Relaxed structures: Fm-3m Al(100) on P42/mnm ZnSb2O6(100)

10 cells of Al(100) on 2 of ZnSb2O6(100), with [021] along [001]; the film is strained by +5.0% and +4.5% in the plane and −4.4% along its normal. The learned potential PET-MAD placed the film on the substrate, for up to three pairs of terminations. DFT then relaxed up to 6 Å on each side of the interface, with the rest of the substrate held and the rest of the film rigid, and the same atoms of each slab alone.

The interface (Al60O96Sb32Zn16), relaxed in r2SCAN+rVV10:
204
Lattice="0 9.299 0 -9.3351 0 0 0 0 43.2" pbc="T T F"
O -6.393 2.947 6.637
O -1.725 2.947 6.637
O -6.387 6.352 6.638
O -1.719 6.352 6.638
O -6.223 0 6.799
O -1.555 0 6.799
Zn -6.763 4.65 7.476
Zn -2.095 4.65 7.476
Sb -6.948 1.566 7.786
Sb -2.281 1.566 7.786
Sb -6.947 7.731 7.786
Sb -2.28 7.731 7.786
O -8.048 0 8.501
O -3.381 0 8.501
O -8.093 3.003 8.58
O -3.426 3.003 8.58
O -8.093 6.295 8.578
O -3.425 6.295 8.578
O -5.625 4.65 9.204
O -0.957 4.65 9.204
O -5.669 1.577 9.25
O -1.002 1.577 9.25
O -5.67 7.724 9.251
O -1.003 7.724 9.251
Zn -9.304 0.002 10.138
Zn -4.637 0.002 10.138
Sb -4.685 3.098 10.085
Sb -0.017 3.098 10.085
Sb -4.685 6.203 10.084
Sb -0.017 6.203 10.084
O -8.39 1.612 11.007
O -3.723 1.612 11.007
O -8.449 4.651 10.956
O -3.781 4.651 10.956
O -8.39 7.689 11.007
O -3.722 7.689 11.007
O -6.064 3.051 11.519
O -1.397 3.051 11.519
O -6.064 6.248 11.52
O -1.396 6.248 11.52
O -6.107 0.001 11.562
O -1.44 0.001 11.562
Sb -7.001 1.559 12.437
Sb -2.334 1.559 12.437
Zn -7.001 4.65 12.437
Zn -2.334 4.65 12.437
Sb -7.001 7.74 12.437
Sb -2.334 7.74 12.437
O -7.886 0 13.321
O -3.218 0 13.321
O -7.931 3.04 13.367
O -3.264 3.04 13.367
O -7.931 6.259 13.367
O -3.264 6.259 13.367
O -5.598 1.609 13.841
O -0.93 1.609 13.841
O -5.598 7.689 13.841
O -0.93 7.689 13.841
O -5.552 4.65 13.886
O -0.885 4.65 13.886
Zn -4.668 0 14.771
Zn 0 0 14.771
Sb -4.668 3.091 14.771
Sb 0 3.091 14.771
Sb -4.668 6.208 14.771
Sb 0 6.208 14.771
O -8.405 1.609 15.701
O -3.737 1.609 15.701
O -8.45 4.65 15.655
O -3.783 4.65 15.655
O -8.405 7.689 15.701
O -3.737 7.689 15.701
O -6.117 0 16.22
O -1.449 0 16.22
O -6.071 3.04 16.174
O -1.404 3.04 16.174
O -6.071 6.259 16.174
O -1.404 6.259 16.174
Sb -7.001 1.559 17.104
Sb -2.334 1.559 17.104
Zn -7.001 4.65 17.104
Zn -2.334 4.65 17.104
Sb -7.001 7.74 17.104
Sb -2.334 7.74 17.104
O -7.886 0 17.989
O -3.218 0 17.989
O -7.931 3.04 18.034
O -3.264 3.04 18.034
O -7.931 6.259 18.034
O -3.264 6.259 18.034
O -5.598 1.609 18.508
O -0.93 1.609 18.508
O -5.598 7.689 18.508
O -0.93 7.689 18.508
O -5.552 4.65 18.554
O -0.885 4.65 18.554
Zn -4.668 0 19.438
Zn 0 0 19.438
Sb -4.668 3.091 19.438
Sb 0 3.091 19.438
Sb -4.668 6.208 19.438
Sb 0 6.208 19.438
O -3.781 4.644 20.349
O -8.446 4.652 20.34
O -8.436 1.582 20.426
O -3.776 1.588 20.421
O -3.771 7.705 20.399
O -8.47 7.702 20.464
O -1.409 6.18 20.829
O -1.501 9.286 20.849
O -1.379 3.038 20.877
O -6.07 3.066 20.852
O -6.067 6.275 20.902
O -6.164 0.008 21.009
Sb -2.303 7.678 21.701
Sb -7.01 1.615 21.789
Sb -2.319 1.558 21.754
Zn -2.263 4.612 21.835
Zn -6.989 4.666 21.787
Sb -7.058 7.71 21.853
O -3.235 3.032 22.741
O -7.905 3.069 22.719
O -3.223 6.231 22.713
O -3.157 9.238 22.766
O -7.896 6.22 22.863
O -7.753 0.085 23.062
O -0.959 7.644 23.133
O -5.563 1.705 23.194
O -1.089 1.465 23.283
O -5.467 4.704 23.319
O -5.619 7.699 23.308
O -0.745 4.491 23.381
Zn -4.785 0.043 23.818
Sb -4.596 3.139 24.186
Sb -4.568 6.263 24.19
Sb -9.198 2.872 24.295
Sb -0.005 6.104 24.251
Zn -1.575 9.091 24.299
Al -7.766 0.26 24.896
O -8.189 4.561 25.236
O -4.458 0.786 25.598
O -0.095 0.036 25.688
O -7.358 7.952 25.695
O -2.68 8.051 25.663
O -2.132 5.16 25.756
Al -5.969 1.538 26.421
Al -1.687 3.727 26.726
Al -2.314 6.616 26.736
Al -8.912 7.742 26.742
Al -3.439 9.237 26.804
Al -0.692 1.135 27.029
Al -7.842 4.561 26.958
Al -6.265 8.137 27.148
Al -5.28 5.505 27.253
Al -6.058 3.292 28.544
Al -2.629 1.821 28.69
Al -8.906 2.768 28.702
Al -0.54 5.505 28.678
Al -3.322 4.52 28.764
Al -4.136 7.372 28.774
Al -1.457 8.285 28.778
Al -8.081 9.281 28.838
Al -5.219 0.731 28.851
Al -7.284 6.442 28.857
Al -5.269 5.438 30.519
Al -0.623 0.869 30.628
Al -1.463 3.614 30.624
Al -8.032 4.511 30.64
Al -7.108 1.779 30.654
Al -4.321 2.712 30.669
Al -2.41 6.35 30.653
Al -9.021 7.343 30.691
Al -6.158 8.244 30.655
Al -3.345 9.206 30.684
Al -5.237 0.826 32.507
Al -2.436 1.756 32.507
Al -8.97 2.686 32.507
Al -6.17 3.616 32.507
Al -3.369 4.546 32.507
Al -0.569 5.476 32.507
Al -7.104 6.406 32.507
Al -4.303 7.336 32.507
Al -1.502 8.266 32.507
Al -8.037 9.196 32.507
Al -0.571 0.824 34.434
Al -7.105 1.754 34.434
Al -4.305 2.684 34.434
Al -1.504 3.614 34.434
Al -8.039 4.544 34.434
Al -5.238 5.474 34.434
Al -2.438 6.404 34.434
Al -8.973 7.334 34.434
Al -6.172 8.264 34.434
Al -3.371 9.193 34.434
Al -5.241 0.823 36.382
Al -2.441 1.753 36.382
Al -8.975 2.683 36.382
Al -6.175 3.613 36.382
Al -3.374 4.543 36.382
Al -0.574 5.473 36.382
Al -7.108 6.403 36.382
Al -4.308 7.333 36.382
Al -1.507 8.262 36.382
Al -8.042 9.192 36.382

The strained slab of Fm-3m Al(100) alone (Al60), relaxed in r2SCAN+rVV10:
60
Lattice="0 9.299 0 -9.3351 0 0 0 0 23.04" pbc="T T F"
Al -0.575 0.69 6.707
Al -7.11 1.62 6.707
Al -4.309 2.55 6.707
Al -1.509 3.48 6.707
Al -8.043 4.41 6.707
Al -5.243 5.34 6.707
Al -2.442 6.27 6.707
Al -8.977 7.199 6.707
Al -6.176 8.129 6.707
Al -3.376 9.059 6.707
Al -5.242 0.691 8.642
Al -2.442 1.62 8.642
Al -8.976 2.55 8.642
Al -6.176 3.48 8.642
Al -3.375 4.41 8.642
Al -0.575 5.34 8.642
Al -7.109 6.27 8.642
Al -4.309 7.2 8.642
Al -1.508 8.13 8.642
Al -8.043 9.06 8.642
Al -0.574 0.692 10.584
Al -7.109 1.622 10.584
Al -4.308 2.551 10.584
Al -1.508 3.481 10.584
Al -8.042 4.411 10.584
Al -5.242 5.341 10.584
Al -2.441 6.271 10.584
Al -8.976 7.201 10.584
Al -6.175 8.131 10.584
Al -3.375 9.061 10.584
Al -5.241 0.693 12.492
Al -2.441 1.623 12.492
Al -8.975 2.553 12.492
Al -6.175 3.482 12.492
Al -3.374 4.412 12.492
Al -0.574 5.342 12.492
Al -7.108 6.272 12.492
Al -4.308 7.202 12.492
Al -1.507 8.132 12.492
Al -8.041 9.062 12.492
Al -0.575 0.691 14.419
Al -7.11 1.621 14.419
Al -4.309 2.55 14.419
Al -1.509 3.48 14.419
Al -8.043 4.41 14.419
Al -5.243 5.34 14.419
Al -2.442 6.27 14.419
Al -8.977 7.2 14.419
Al -6.176 8.13 14.419
Al -3.376 9.06 14.419
Al -5.246 0.69 16.366
Al -2.445 1.619 16.366
Al -8.98 2.549 16.366
Al -6.179 3.479 16.366
Al -3.378 4.409 16.366
Al -0.578 5.339 16.366
Al -7.113 6.269 16.366
Al -4.312 7.199 16.366
Al -1.512 8.129 16.366
Al -8.046 9.059 16.366
